Relaxed point defects in Sr4Ga6O13 (Iba2)

Each is one defect in a periodic cell, named by the atoms that it adds and removes. Nearby atoms may have rearranged, and its site needn't be the most stable one. Unless it was free, the lattice is the bulk crystal's, which may come from another functional.

Ga in place of one O atom (Ga25O51Sr16, charge +2, atomic moments summing to 0.7 μB), loosely relaxed in r2SCAN:
92
Lattice="0 0 -10.5978 -10.7507 0 0 -5.3753 9.9633 -2.6494" pbc="T T T"
Ga -14.698 9.274 -12.897
O -5.351 5.15 -11.952
O -9.944 9.056 -11.263
O -1.905 2.128 -11.129
O -13.77 9.247 -11.104
O -11.984 7.135 -10.756
O -6.776 7.49 -10.755
O -6.671 2.871 -10.713
Ga -6.714 4.891 -10.669
Ga -12.069 5.211 -10.657
Sr -9.33 6.71 -10.72
O -4.513 0.999 -10.649
Sr -9.333 3.124 -10.642
Sr -4.073 6.911 -10.625
Ga -11.888 9.015 -10.632
Ga -6.526 1.014 -10.477
Sr -4.078 3.463 -10.52
Ga -1.411 0.564 -10.271
Ga -6.761 9.256 -10.332
O -10.799 4.7 -9.355
O -8.087 4.949 -9.354
O -13.436 5.077 -9.289
O -5.418 5.18 -9.29
O -10.741 0.021 -9.206
O -5.359 9.925 -9.208
O -11.615 9.036 -8.751
O -6.296 0.905 -8.581
O -7.715 9.239 -8.588
O -2.355 0.694 -8.525
Ga -9.614 8.977 -8.287
O -9.513 7.091 -8.195
Ga -4.272 1 -8.135
O -4.093 2.891 -8.06
O -9.353 2.457 -7.989
Sr -6.785 3.257 -8.001
Ga -4.059 4.903 -7.959
Ga -9.455 5.109 -8.044
Sr -12.167 6.765 -7.996
Sr -6.725 6.847 -7.965
O -14.743 7.468 -7.954
Sr -12.113 3.112 -7.903
Ga -9.313 0.691 -7.597
Ga -14.762 9.245 -7.611
O -10.772 4.912 -6.697
O -8.09 4.982 -6.685
O -2.707 4.978 -6.627
O -5.394 5.087 -6.643
O -5.447 9.939 -6.559
O -4.564 0.882 -6.199
Ga -9.695 9.761 -6.016
O -8.402 0.66 -5.778
O -13.916 9.241 -5.709
Ga -6.504 0.874 -5.428
O -1.384 2.44 -5.388
O -6.641 2.756 -5.395
Sr -9.423 3.097 -5.358
Sr -3.959 3.149 -5.351
Ga -12.082 5.191 -5.354
Sr -9.319 6.696 -5.371
O -11.966 7.209 -5.402
O -6.76 7.454 -5.365
Ga -6.701 4.742 -5.345
Sr -4.112 6.793 -5.286
Ga -1.34 0.655 -5.137
Ga -12.169 9.03 -5.122
Ga -6.67 9.23 -5.092
O -10.726 4.901 -4.069
O -8.048 4.923 -4.036
O -5.36 4.95 -3.988
O -13.414 4.974 -4
O -5.436 9.954 -3.87
O -6.149 0.578 -3.514
O -11.578 9.177 -3.316
O -7.897 9.34 -3.322
O -2.42 0.642 -3.197
Sr -11.984 3.17 -2.794
O -9.496 7.123 -2.774
O -9.367 2.457 -2.726
Sr -6.732 3.107 -2.711
Ga -4.018 4.753 -2.654
Ga -9.409 5.132 -2.718
Sr -12.173 6.74 -2.696
Sr -6.667 6.818 -2.707
O -14.712 7.523 -2.749
Ga -9.689 8.98 -2.581
O -4.048 2.769 -2.518
Ga -9.426 0.717 -2.267
Ga -3.338 1.295 -1.55
O -10.731 4.817 -1.387
O -8.038 4.984 -1.419
O -13.422 5.007 -1.347
O -8.385 0.714 -0.497

Ga in place of one O atom (Ga25O51Sr16, charge +4, atomic moments summing to 0.6 μB), relaxed in r2SCAN:
92
Lattice="0 0 -10.5978 -10.7507 0 0 -5.3753 9.9633 -2.6494" pbc="T T T"
Ga -14.785 9.228 -12.948
O -5.392 5.14 -11.925
O -13.886 9.318 -11.136
O -9.858 9.032 -10.903
O -6.613 2.798 -10.759
O -12.047 7.152 -10.802
O -1.425 2.461 -10.73
Sr -9.49 3.053 -10.667
Ga -12.078 9.008 -10.671
Ga -6.571 0.943 -10.56
Sr -3.999 3.352 -10.634
Ga -6.727 4.743 -10.633
Ga -12.114 5.197 -10.638
Sr -9.366 6.597 -10.638
Sr -4.081 6.898 -10.583
O -6.842 7.566 -10.583
Ga -6.747 9.345 -10.422
Ga -1.54 0.755 -10.195
O -10.792 4.933 -9.267
O -8.103 4.888 -9.313
O -13.471 5.1 -9.309
O -5.43 5.117 -9.301
O -0.068 0.051 -9.245
Ga -9.86 9.113 -8.943
O -11.789 9.07 -8.799
O -6.231 0.821 -8.71
O -2.454 0.758 -8.484
O -7.828 9.543 -8.327
Ga -4.331 1.075 -8.13
O -9.378 2.588 -8.051
O -4.142 2.916 -8.135
Sr -6.728 6.8 -8.058
Sr -12.198 3.146 -8.007
Sr -6.729 3.208 -7.989
Ga -9.438 4.606 -7.977
Ga -4.081 4.879 -7.981
Sr -12.131 6.731 -7.927
O -14.759 7.569 -7.934
O -9.498 7.655 -7.835
Ga -9.41 0.782 -7.667
Ga -14.618 9.325 -7.581
O -2.72 4.93 -6.66
O -8.094 4.988 -6.686
Ga -8.583 8.952 -6.703
O -0.147 0.235 -6.644
O -10.758 4.781 -6.636
O -5.4 5.161 -6.636
O -4.732 1.002 -6.229
O -8.465 0.762 -5.916
O -13.528 9.461 -5.855
O -7.344 7.888 -5.742
O -10.122 9.415 -5.627
Ga -6.588 0.929 -5.357
O -6.695 2.845 -5.353
O -12.049 7.062 -5.358
O -1.43 2.646 -5.298
Sr -4.045 3.188 -5.305
Ga -6.742 4.788 -5.347
Ga -12.131 4.854 -5.318
Sr -9.522 6.526 -5.327
Sr -3.971 6.821 -5.321
Sr -9.417 3.057 -5.197
Ga -1.174 0.859 -5.148
Ga -11.897 8.867 -5.125
Ga -6.699 9.363 -4.848
O -10.8 4.825 -3.96
O -2.761 4.947 -4.01
O -8.109 4.982 -4.018
O -5.458 5.197 -4.001
O -15.919 9.699 -3.974
O -10.654 0.175 -3.931
O -11.565 9.092 -3.25
O -2.419 0.659 -3.076
O -7.697 9.255 -3.139
O -4.273 2.804 -2.688
Sr -6.796 3.244 -2.708
Ga -4.097 4.965 -2.676
Ga -9.445 5.071 -2.66
Sr -12.18 6.683 -2.706
O -9.496 7.136 -2.683
O -14.731 7.425 -2.656
O -9.326 2.51 -2.643
Sr -12.107 3.132 -2.62
Sr -6.747 6.846 -2.556
Ga -9.602 8.963 -2.626
Ga -9.277 0.726 -2.308
Ga -4.072 1.067 -2.225
O -2.695 4.941 -1.381
O -8.056 4.985 -1.37
O -10.75 4.841 -1.319
O -8.394 0.682 -0.49
O -4.433 0.891 -0.367

Ga in place of one O atom (Ga25O51Sr16, charge -2, atomic moments summing to 0.7 μB), loosely relaxed in r2SCAN:
92
Lattice="0 0 -10.5978 -10.7507 0 0 -5.3753 9.9633 -2.6494" pbc="T T T"
O -16.064 9.95 -11.895
O -5.287 5.249 -11.847
O -9.919 9.09 -11.368
O -13.64 9.218 -11.301
O -4.455 1.024 -10.852
O -6.614 2.857 -10.773
O -11.924 7.149 -10.77
Ga -6.704 4.831 -10.656
Sr -9.301 6.751 -10.736
O -6.851 7.5 -10.652
Ga -11.814 9.037 -10.682
O -1.39 2.447 -10.636
Sr -9.47 3.035 -10.6
Sr -3.954 3.4 -10.59
Ga -12.057 5.247 -10.631
Ga -6.533 0.983 -10.532
Sr -4.099 7.028 -10.542
Ga -1.373 0.677 -10.241
Ga -6.725 9.277 -10.24
O -8.138 4.829 -9.41
O -15.817 9.474 -9.385
O -10.834 4.831 -9.264
O -13.488 5.187 -9.342
O -5.466 5.162 -9.238
O -11.55 9.046 -8.797
O -6.237 0.948 -8.637
O -7.582 9.365 -8.471
O -2.301 0.721 -8.416
O -9.405 7.11 -8.265
Ga -4.223 0.999 -8.123
O -4.067 2.902 -8.14
Ga -9.413 5.171 -8.052
Ga -9.569 9.074 -8.107
O -9.397 2.378 -8.001
Sr -12.068 3.087 -7.959
Sr -6.775 3.246 -7.992
Ga -4.035 4.905 -7.981
Sr -12.113 6.785 -7.962
Sr -6.697 6.919 -7.919
O -14.654 7.429 -7.892
Ga -9.254 0.581 -7.739
Ga -14.672 9.255 -7.725
O -7.99 5.058 -6.755
O -13.377 4.885 -6.702
O -10.671 4.841 -6.637
O -5.297 5.086 -6.606
O -4.536 0.924 -6.236
O -8.293 0.645 -5.975
Ga -9.487 9.188 -5.809
O -13.908 9.151 -5.725
O -6.605 2.828 -5.48
Ga -6.467 0.903 -5.417
O -1.439 2.49 -5.413
O -12.041 7.1 -5.372
Sr -9.474 2.915 -5.314
Sr -3.985 3.19 -5.34
Ga -6.688 4.855 -5.346
Ga -12.101 5.091 -5.347
Sr -9.373 6.478 -5.301
Sr -4.078 6.862 -5.289
Ga -12.032 9.072 -5.28
O -6.605 7.301 -5.24
Ga -1.461 0.778 -4.77
Ga -7.172 9.052 -4.821
O -10.493 0.388 -4.168
O -8.141 4.773 -4.088
O -10.808 4.812 -3.984
O -2.738 5.022 -4.035
O -5.443 9.79 -3.961
O -5.451 5.014 -3.921
O -6.572 0.809 -3.551
O -11.601 9.169 -3.322
O -2.029 0.895 -2.968
O -7.722 9.183 -2.927
O -9.513 7.076 -2.79
Sr -6.818 3.117 -2.748
Ga -9.414 5.045 -2.687
Sr -12.144 6.783 -2.731
O -14.723 7.437 -2.72
Ga -9.637 9.006 -2.715
O -9.419 2.502 -2.615
O -4.097 3.009 -2.572
Sr -12.053 3.196 -2.576
Ga -4.046 4.965 -2.647
Sr -6.659 6.847 -2.614
Ga -14.749 9.255 -2.476
Ga -9.536 0.666 -2.433
Ga -4.1 1.237 -2.216
O -7.969 5.022 -1.459
O -13.353 5.027 -1.382
O -10.664 4.857 -1.299
O -8.407 0.731 -0.548

Ga in place of one Sr atom (Ga25O52Sr15, charge +1), loosely relaxed in r2SCAN:
92
Lattice="0 0 -10.5978 -10.7507 0 0 -5.3753 9.9633 -2.6494" pbc="T T T"
Ga -14.64 9.261 -12.931
O -5.215 5.108 -11.891
O -5.329 9.734 -11.771
O -10.482 4.567 -11.652
O -9.878 9.08 -11.327
O -13.694 9.241 -11.105
O -6.447 2.793 -10.833
O -11.909 7.111 -10.796
Sr -3.951 3.207 -10.711
Ga -6.748 4.685 -10.712
Ga -12.131 5.216 -10.652
Sr -9.261 6.757 -10.703
Ga -6.483 0.935 -10.637
Sr -4.221 6.968 -10.587
Ga -11.839 9.021 -10.628
O -6.822 7.507 -10.527
O -11.669 2.429 -10.438
Ga -1.226 0.613 -10.202
Ga -6.82 9.287 -10.192
Ga -9.996 3.413 -10.064
O -8.458 4.514 -9.554
O -2.892 5.159 -9.446
O -5.653 5.09 -9.237
O -10.992 4.794 -9.142
O -6.186 0.881 -8.713
O -11.595 9.071 -8.7
O -2.341 0.713 -8.46
O -7.774 9.289 -8.401
O -9.532 2.393 -8.315
O -9.503 7.119 -8.172
O -4.106 2.835 -8.149
Sr -6.885 3.162 -8.089
Ga -4.243 0.946 -7.994
Ga -4.115 4.796 -8.039
Ga -9.463 5.211 -7.968
Sr -12.266 6.778 -8.01
O -14.762 7.593 -7.996
Ga -9.646 9.025 -7.979
Sr -6.621 6.987 -7.882
Sr -12.148 3.014 -7.793
Ga -9.412 0.634 -7.703
Ga -14.734 9.369 -7.59
O -13.384 4.906 -6.756
O -7.971 5.087 -6.833
O -5.295 5.139 -6.623
O -10.804 0.113 -6.521
O -10.654 4.838 -6.543
O -4.545 0.894 -6.077
O -9.908 9.058 -6.062
O -8.393 0.743 -5.895
O -13.75 9.325 -5.795
O -6.647 2.83 -5.525
O -12.011 7.141 -5.462
Ga -6.507 0.95 -5.367
Sr -3.979 3.23 -5.365
Ga -6.704 4.796 -5.391
O -1.422 2.484 -5.277
Sr -9.462 3.047 -5.269
Ga -12.087 5.151 -5.334
Sr -9.323 6.751 -5.316
Sr -4.074 6.908 -5.299
O -6.764 7.517 -5.313
Ga -11.881 9.038 -5.343
Ga -1.426 0.703 -4.907
Ga -6.735 9.295 -4.932
O -8.151 4.879 -4.137
O -2.77 5.092 -4.102
O -5.454 5.064 -3.978
O -0.026 0.013 -3.856
O -10.852 4.872 -3.848
O -6.184 0.886 -3.447
O -11.581 9.096 -3.423
O -2.366 0.702 -3.094
O -7.681 9.274 -3.098
O -9.306 2.462 -2.844
O -4.103 2.814 -2.804
Sr -6.799 3.187 -2.76
Sr -12.191 6.794 -2.763
O -9.509 7.111 -2.751
Ga -4.235 0.927 -2.673
Ga -4.02 4.784 -2.715
Ga -9.383 5.03 -2.651
Sr -6.597 6.899 -2.68
O -14.671 7.49 -2.718
Ga -9.566 9.015 -2.653
Sr -11.928 3.003 -2.609
Ga -9.289 0.764 -2.219
O -13.236 4.797 -1.487
O -7.874 5.172 -1.511
O -10.708 0.013 -1.197
O -4.466 0.847 -0.746
O -8.354 0.738 -0.472

Ga in place of one Sr atom (Ga25O52Sr15, charge -1), loosely relaxed in r2SCAN:
92
Lattice="0 0 -10.5978 -10.7507 0 0 -5.3753 9.9633 -2.6494" pbc="T T T"
Ga -14.721 9.346 -12.856
O -10.612 4.846 -11.866
O -5.269 5.133 -11.917
O -9.894 9.087 -11.333
O -13.766 9.288 -11.037
O -6.473 2.815 -10.801
O -11.999 7.156 -10.786
Sr -3.961 3.226 -10.691
Ga -6.72 4.741 -10.692
Ga -12.102 5.174 -10.674
Sr -9.296 6.755 -10.697
Ga -6.461 0.941 -10.633
O -1.609 2.479 -10.618
Sr -4.13 6.915 -10.6
O -6.762 7.554 -10.611
Ga -11.883 9.034 -10.616
Ga -9.621 3.355 -10.515
Ga -1.364 0.731 -10.245
Ga -6.782 9.321 -10.219
O -8.227 4.821 -9.465
O -2.812 5.135 -9.415
O -10.867 4.877 -9.265
O -5.524 5.121 -9.261
O -10.749 0.049 -9.113
O -6.212 0.877 -8.701
O -11.59 9.077 -8.694
O -2.375 0.732 -8.395
O -7.761 9.274 -8.406
O -4.166 2.833 -8.115
Sr -6.894 3.191 -8.08
O -9.492 7.148 -8.139
Ga -4.249 0.952 -7.966
Sr -12.002 3.064 -7.97
Ga -4.075 4.79 -8.029
Ga -9.428 5.17 -8.018
Sr -12.202 6.752 -8.023
Ga -9.63 9.03 -7.969
Sr -6.641 6.928 -7.939
O -14.741 7.543 -7.947
O -9.391 2.491 -7.749
Ga -9.369 0.697 -7.538
Ga -14.729 9.311 -7.512
O -13.35 4.862 -6.77
O -7.964 5.119 -6.785
O -10.666 4.913 -6.611
O -5.278 5.141 -6.618
O -0.015 0.007 -6.459
O -5.426 9.933 -6.474
O -9.911 9.08 -6.051
O -4.546 0.891 -6.041
O -8.374 0.689 -5.731
O -13.774 9.294 -5.725
O -6.615 2.825 -5.492
O -12.033 7.154 -5.47
Sr -3.942 3.226 -5.389
Ga -6.696 4.792 -5.39
Ga -12.087 5.162 -5.364
Sr -9.317 6.757 -5.375
Ga -6.507 0.943 -5.31
O -1.402 2.462 -5.313
Sr -9.471 3.084 -5.303
Sr -4.092 6.904 -5.289
O -6.753 7.542 -5.306
Ga -11.892 9.035 -5.304
Ga -1.406 0.688 -4.92
Ga -6.732 9.319 -4.921
O -8.143 4.906 -4.133
O -2.787 5.112 -4.115
O -5.467 5.096 -3.976
O -10.852 4.888 -3.941
O -6.21 0.888 -3.387
O -11.518 9.054 -3.399
O -2.375 0.715 -3.1
O -7.702 9.264 -3.092
O -9.316 2.438 -2.895
O -4.14 2.824 -2.834
O -9.478 7.141 -2.801
Ga -4.24 0.944 -2.663
Sr -6.843 3.215 -2.73
Ga -4.051 4.78 -2.724
Ga -9.4 5.151 -2.715
Sr -12.192 6.761 -2.742
Sr -6.64 6.898 -2.662
O -14.757 7.569 -2.658
Ga -9.581 9.027 -2.661
Sr -11.953 3.04 -2.574
Ga -9.281 0.781 -2.182
O -13.332 4.888 -1.481
O -7.929 5.15 -1.493
O -10.744 0.098 -1.173
O -4.5 0.878 -0.746
O -8.27 0.605 -0.519
